Relaxed crystal structures

ZrBeP2 (I-42d), relaxed in r2SCAN:
{"group": "I-42d", "cell": {"a": 5.541, "c": 10.71}, "sites": [["Be", "4a", 0, 0, 0], ["Zr", "4b", 0, 0, 0.5], ["P", "8d", 0.204, 0.25, 0.125]]}

BeGeP2 (P-4m2), relaxed in r2SCAN:
{"group": "P-4m2", "cell": {"a": 3.677, "c": 5.168}, "sites": [["Be", "1a", 0, 0, 0], ["Ge", "1c", 0.5, 0.5, 0.5], ["P", "2g", 0, 0.5, 0.2237]]}
